Relaxed point defects in Ti3B4 (Immm)

Each is one defect in a periodic cell, named by the atoms that it adds and removes. Nearby atoms may have rearranged, and its site needn't be the most stable one. Unless it was free, the lattice is the bulk crystal's, which may come from another functional.

One interstitial Ne atom (B36NeTi27), relaxed in r2SCAN with the lattice free:
64
Lattice="9.1441 0 0 -4.572 4.9069 -6.9287 4.572 4.9063 6.9285" pbc="T T T"
Ti 0.001 4.93 -4.378
Ti 3.057 4.913 -4.382
Ti 6.089 4.913 -4.382
Ti -1.535 3.274 -2.582
Ti 1.537 3.274 -2.582
Ti -1.509 6.554 -2.585
Ti 1.511 6.554 -2.585
Ti 4.573 6.554 -2.575
Ti 4.573 3.448 -2.503
B 0.001 1.648 -1.838
B 0.001 4.916 -1.847
B 3.04 4.938 -1.827
B 6.106 4.938 -1.827
B 0.001 8.192 -1.848
B 3.04 8.17 -1.827
B 6.106 8.17 -1.827
B 3.003 1.648 -1.737
B 6.143 1.648 -1.737
B 1.508 1.648 -0.88
B 4.573 1.648 -0.903
B 7.638 1.648 -0.88
B 1.525 4.914 -0.92
B 4.573 4.948 -0.877
B 7.621 4.914 -0.92
B 1.525 8.195 -0.921
B 4.573 8.159 -0.876
B 7.621 8.195 -0.921
Ti 0.001 0.02 -0.024
Ti 3.047 0.01 -0.007
Ti 6.099 0.01 -0.007
Ti 0.001 3.276 -0.023
Ti 3.047 3.285 -0.007
Ti 6.099 3.285 -0.007
Ti 0.001 6.554 -0.015
Ti 3.052 6.554 -0.025
Ti 6.095 6.554 -0.025
B 1.532 4.898 0.843
B 7.614 4.898 0.843
B 1.532 8.211 0.843
B 7.614 8.211 0.843
B 1.517 1.648 0.888
B 4.573 1.648 0.877
B 7.63 1.648 0.888
B 4.573 4.912 0.872
B 4.573 8.196 0.872
B 9.145 4.845 1.71
B 9.145 8.263 1.711
B 3.049 1.648 1.809
B 6.097 1.648 1.809
B 9.145 1.647 1.814
B 3.064 4.9 1.785
B 6.082 4.9 1.785
B 3.064 8.209 1.785
B 6.082 8.209 1.785
Ti 1.71 6.555 2.434
Ti 7.436 6.555 2.434
Ti 7.629 3.289 2.546
Ti 10.661 3.289 2.546
Ti 4.573 6.554 2.534
Ti 4.573 3.272 2.551
Ne 9.145 6.552 3.464
Ti 3.037 4.927 4.347
Ti 6.109 4.927 4.347
Ti 9.145 4.752 4.428
